Relaxed point defects in GaAl5P6 (P31m)

Each is one defect in a periodic cell, named by the atoms that it adds and removes. Nearby atoms may have rearranged, and its site needn't be the most stable one. Unless it was free, the lattice is the bulk crystal's, which may come from another functional.

Si in place of one P atom (Al30Ga6P35Si, charge +1, atomic moments summing to 0.9 μB), relaxed in r2SCAN+rVV10:
72
Lattice="10.0153 5.7823 0 0 11.5647 0 0 0 12.6845" pbc="T T T"
Ga 0 -0.001 0.001
Al 6.673 3.86 0.005
Ga 3.339 5.779 0.001
Al 0.001 7.71 0
Al 6.678 7.707 -0.001
Al 10.009 9.643 0.007
Ga 6.678 11.563 0.004
P 3.37 9.57 2.324
P 3.34 5.753 2.37
P 0 7.695 2.373
P 6.686 7.682 2.369
P 10.008 9.625 2.378
P 0 11.547 2.382
P 6.68 11.549 2.375
P 3.346 13.479 2.361
P 6.678 15.409 2.376
Al 2.227 7.679 3.147
Al 5.584 9.615 3.148
Al 2.27 11.5 3.054
Al 2.219 3.834 3.153
Al 5.562 5.769 3.167
Al 8.909 7.698 3.174
Al 8.903 11.557 3.168
Al 5.574 13.478 3.155
Al 8.907 15.404 3.169
P 2.209 3.876 5.531
P 5.556 5.79 5.543
P 2.219 7.701 5.528
P 8.885 7.732 5.548
P 5.602 9.642 5.523
Si 2.177 11.568 5.518
P 8.901 11.584 5.543
P 5.58 13.487 5.537
P 8.911 15.442 5.545
Al 3.416 9.562 6.345
Al 3.381 2.024 6.402
Al 6.68 3.878 6.358
Ga 3.351 5.787 6.364
Ga 9.981 5.843 6.413
Al 6.678 7.71 6.354
Al 9.999 9.655 6.354
Ga 6.689 11.567 6.359
Al 10.012 13.508 6.352
P 3.333 1.931 8.748
P 6.666 3.851 8.722
P 3.334 5.779 8.724
P 6.667 7.703 8.72
P 3.333 9.638 8.711
P 10.006 9.633 8.723
P 6.678 11.562 8.722
P 10.005 13.491 8.718
P 9.98 5.786 8.762
Al 2.21 3.861 9.526
Al 5.559 5.78 9.523
Al 2.213 7.704 9.505
Al 8.887 7.72 9.536
Al 5.57 9.639 9.506
Al 2.206 11.56 9.516
Al 8.902 11.564 9.521
Al 5.574 13.484 9.523
Al 8.892 15.409 9.53
P 2.22 3.86 11.895
P 5.56 5.786 11.893
P 2.224 7.701 11.877
P 8.905 7.712 11.904
P 5.575 9.641 11.874
P 2.223 11.564 11.888
P 8.899 11.57 11.892
P 5.573 13.49 11.892
P 8.899 15.422 11.899
Al 3.347 9.623 12.644
Al 3.346 13.492 12.665

Si in place of one P atom (Al60Ga12P71Si, charge -1), relaxed in r2SCAN+rVV10:
144
Lattice="13.3538 0 -6.3423 -6.6769 11.5647 -6.3423 6.6769 11.5647 6.3423" pbc="T T T"
P 6.672 11.564 -10.341
Al 8.91 7.72 -9.509
Al 5.57 9.649 -9.506
Al 2.23 11.562 -9.514
Al 8.903 11.563 -9.537
Al 5.568 13.479 -9.506
Al 8.911 15.409 -9.51
P 12.236 1.928 -7.155
P -1.109 9.641 -7.153
P -4.457 11.563 -7.151
P -1.112 13.49 -7.155
P 12.24 21.203 -7.154
P 8.903 3.839 -7.141
P 5.563 5.783 -7.141
P 12.238 5.774 -7.138
P 2.21 7.703 -7.142
P 8.913 7.678 -7.135
P 5.534 9.638 -7.134
P 12.264 9.617 -7.137
P 2.216 11.563 -7.139
Si 8.901 11.563 -7.147
P 5.532 13.491 -7.135
P 12.262 13.512 -7.138
P 2.213 15.427 -7.141
P 8.915 15.451 -7.135
P 5.562 17.342 -7.141
P 12.239 17.351 -7.138
P 8.901 19.289 -7.142
Al 6.679 7.725 -6.352
Al 6.681 15.402 -6.352
Ga 3.339 5.787 -6.338
Ga 10.008 5.765 -6.34
Al 3.329 9.627 -6.345
Al 10.023 9.623 -6.334
Ga -0.005 11.566 -6.338
Ga 6.698 11.564 -6.343
Ga 13.34 11.565 -6.343
Al 3.327 13.5 -6.346
Al 10.022 13.503 -6.333
Ga 3.339 17.343 -6.339
Ga 10.009 17.364 -6.34
P 10.016 1.925 -3.972
P 13.359 3.844 -3.971
P 6.68 3.855 -3.974
P 3.341 5.785 -3.967
P 10.018 5.775 -3.965
P -0.002 7.708 -3.972
P 6.678 7.713 -3.97
P 13.356 7.704 -3.968
P -3.332 9.627 -4.005
P 3.335 9.633 -3.968
P -0.007 11.564 -3.966
P 6.656 11.564 -3.954
P 13.35 11.563 -3.963
P -3.334 13.499 -4.007
P 3.333 13.492 -3.969
P 0 15.417 -3.971
P 6.68 15.411 -3.97
P 13.359 15.42 -3.968
P 3.341 17.342 -3.967
P 10.018 17.352 -3.965
P 6.678 19.269 -3.974
P 13.358 19.281 -3.97
P 10.018 21.2 -3.972
P 10.028 9.614 -3.948
P 10.026 13.509 -3.948
Al 5.566 1.927 -3.183
Al 2.226 3.859 -3.182
Al 8.905 3.852 -3.173
Al -1.114 5.782 -3.171
Al 5.567 5.786 -3.178
Al 12.245 5.772 -3.175
Al 2.222 7.709 -3.173
Al 8.906 7.704 -3.169
Al 15.579 7.707 -3.173
Al -1.125 9.636 -3.169
Al 5.563 9.644 -3.17
Al 12.241 9.632 -3.166
Al 2.219 11.562 -3.176
Al 8.899 11.561 -3.207
Al 15.573 11.562 -3.178
Al -1.127 13.492 -3.17
Al 5.561 13.483 -3.171
Al 12.239 13.494 -3.167
Al 2.224 15.419 -3.172
Al 8.908 15.422 -3.168
Al 15.582 15.422 -3.173
Al -1.115 17.343 -3.171
Al 5.567 17.338 -3.178
Al 12.245 17.352 -3.175
Al 2.224 19.269 -3.183
Al 8.903 19.275 -3.174
Al 5.568 21.2 -3.182
P 2.226 3.862 -0.811
P 5.56 5.778 -0.803
P 2.234 7.698 -0.798
P 8.898 7.703 -0.793
P 5.564 9.636 -0.793
P 12.246 9.642 -0.791
P 2.22 11.562 -0.8
P 8.898 11.562 -0.817
P 15.579 11.562 -0.803
P 5.561 13.493 -0.795
P 12.243 13.488 -0.792
P 2.237 15.433 -0.798
P 8.902 15.427 -0.793
P 5.56 17.346 -0.802
P 2.222 19.269 -0.812
Al 3.339 1.934 -0.018
Al 0.002 3.848 -0.002
Al 6.67 3.854 -0.002
Ga 3.343 5.779 0.006
Al 0.01 7.702 -0.002
Al 6.672 7.705 -0.001
Al 13.352 7.707 -0.004
Al 3.336 9.634 -0.005
Al 10.012 9.638 -0.011
Al 16.695 9.642 -0.002
Ga 6.68 11.566 -0.006
Ga 13.36 11.566 0.007
Ga 20.019 11.566 -0.007
Al 3.333 13.492 -0.006
Al 10.01 13.487 -0.011
Al 16.692 13.484 -0.001
Al 0.013 15.424 -0.002
Al 6.675 15.421 -0.002
Al 13.354 15.419 -0.004
Ga 3.343 17.353 0.007
Al -0.001 19.279 -0.001
Al 6.668 19.272 -0.002
Al 3.342 21.194 -0.017
P 3.339 5.781 2.376
P 6.673 7.706 2.369
P 3.336 9.634 2.367
P 10.017 9.633 2.365
P 6.677 11.565 2.368
P 13.358 11.564 2.375
P 3.333 13.49 2.367
P 10.015 13.491 2.365
P 6.676 15.42 2.369
P 3.34 17.348 2.377
Al 5.562 9.637 3.159
Al 8.902 11.562 3.162
Al 5.559 13.492 3.159

Si in place of one P atom (Al60Ga12P71Si, atomic moments summing to 0.5 μB), relaxed in r2SCAN+rVV10:
144
Lattice="13.3538 0 -6.3423 -6.6769 11.5647 -6.3423 6.6769 11.5647 6.3423" pbc="T T T"
P 6.659 11.568 -10.353
Al 8.893 11.549 -9.587
Al 8.909 7.719 -9.517
Al 5.571 9.649 -9.518
Al 2.228 11.566 -9.518
Al 5.56 13.487 -9.521
Al 8.903 15.407 -9.523
P 12.234 1.932 -7.158
P -1.107 9.641 -7.156
Si 8.872 11.522 -7.182
P -4.46 11.56 -7.152
P -1.112 13.491 -7.151
P 12.235 21.197 -7.157
P 8.904 3.861 -7.145
P 5.571 5.801 -7.141
P 12.243 5.78 -7.141
P 2.232 7.715 -7.143
P 8.921 7.72 -7.138
P 12.291 9.613 -7.145
P 5.578 9.673 -7.141
P 2.217 11.571 -7.143
P 5.511 13.524 -7.146
P 12.235 13.471 -7.145
P 2.206 15.437 -7.145
P 8.895 15.418 -7.142
P 12.232 17.341 -7.142
P 5.556 17.356 -7.143
P 8.899 19.273 -7.143
Al 6.68 3.867 -6.345
Ga 3.347 5.794 -6.335
Ga 10.019 5.785 -6.34
Al -0.001 7.716 -6.345
Al 6.691 7.741 -6.345
Al 10.089 9.628 -6.303
Al 3.345 9.652 -6.345
Ga -0.006 11.566 -6.342
Ga 6.661 11.648 -6.311
Al 3.306 13.512 -6.343
Al 10.032 13.536 -6.279
Al 6.661 15.425 -6.345
Al 13.349 15.416 -6.34
Ga 3.334 17.348 -6.337
Ga 10.011 17.354 -6.333
P 10.011 1.93 -3.977
P 6.677 3.858 -3.975
P 13.354 3.851 -3.973
P 3.344 5.785 -3.967
P 10.017 5.78 -3.969
P 0.002 7.708 -3.974
P 6.68 7.718 -3.97
P 13.357 7.706 -3.968
P -3.325 9.62 -4.014
P 3.339 9.636 -3.972
P 0 11.562 -3.97
P 13.355 11.56 -3.962
P -3.337 13.496 -4.004
P 3.334 13.493 -3.97
P -0.004 15.413 -3.97
P 6.675 15.417 -3.97
P 13.352 15.417 -3.97
P 3.337 17.341 -3.967
P 10.017 17.347 -3.965
P 6.677 19.271 -3.971
P 13.356 19.278 -3.971
P 10.017 21.201 -3.971
P 10.035 9.622 -3.935
P 6.658 11.578 -3.944
P 10.019 13.501 -3.93
Al 5.565 1.93 -3.181
Al 2.227 3.859 -3.181
Al 8.901 3.856 -3.177
Al -1.112 5.783 -3.174
Al 5.568 5.787 -3.177
Al 12.241 5.779 -3.176
Al 2.227 7.707 -3.175
Al 8.905 7.702 -3.166
Al 15.579 7.703 -3.175
Al -1.116 9.634 -3.18
Al 5.561 9.641 -3.169
Al 12.252 9.632 -3.154
Al 2.224 11.563 -3.177
Al 8.894 11.551 -3.178
Al 15.58 11.56 -3.174
Al -1.125 13.483 -3.184
Al 5.556 13.497 -3.158
Al 12.253 13.487 -3.16
Al 2.221 15.417 -3.174
Al 8.894 15.43 -3.16
Al 15.581 15.421 -3.176
Al -1.116 17.342 -3.176
Al 5.561 17.345 -3.177
Al 12.244 17.351 -3.173
Al 2.221 19.268 -3.185
Al 8.903 19.276 -3.176
Al 5.568 21.203 -3.184
P 2.226 3.864 -0.809
P 5.561 5.783 -0.803
P 2.243 7.699 -0.802
P 8.9 7.709 -0.794
P 5.567 9.644 -0.796
P 12.249 9.649 -0.785
P 2.228 11.565 -0.802
P 8.899 11.567 -0.802
P 15.578 11.564 -0.801
P 5.564 13.501 -0.788
P 12.246 13.495 -0.791
P 2.224 15.422 -0.799
P 8.906 15.434 -0.79
P 5.56 17.35 -0.802
P 2.218 19.265 -0.814
Al 3.335 1.931 -0.025
Al 0.001 3.85 -0.005
Al 6.665 3.858 -0.003
Ga 3.345 5.778 0.004
Al 0.027 7.694 0.001
Al 6.673 7.71 -0.003
Al 13.351 7.713 0.001
Al 3.34 9.635 -0.004
Al 10.015 9.64 -0.004
Al 16.693 9.638 -0.002
Ga 0.009 11.552 0.009
Ga 6.677 11.57 0.004
Ga 13.361 11.571 0.013
Al 3.336 13.493 0
Al 10.014 13.496 -0.004
Al 16.69 13.494 -0.006
Al 6.678 15.428 0.004
Ga 3.335 17.353 0.008
Al -0.004 19.276 -0.002
Al 3.342 21.191 -0.028
P 3.338 5.777 2.376
P 6.671 7.704 2.366
P 3.335 9.632 2.368
P 10.016 9.632 2.369
P 6.675 11.564 2.372
P 13.357 11.568 2.378
P 3.333 13.49 2.37
P 10.015 13.492 2.368
P 6.678 15.421 2.371
P 3.339 17.348 2.377
Al 5.561 9.634 3.158
Al 8.901 11.562 3.161
Al 5.56 13.494 3.158
Ga 6.658 11.566 6.321
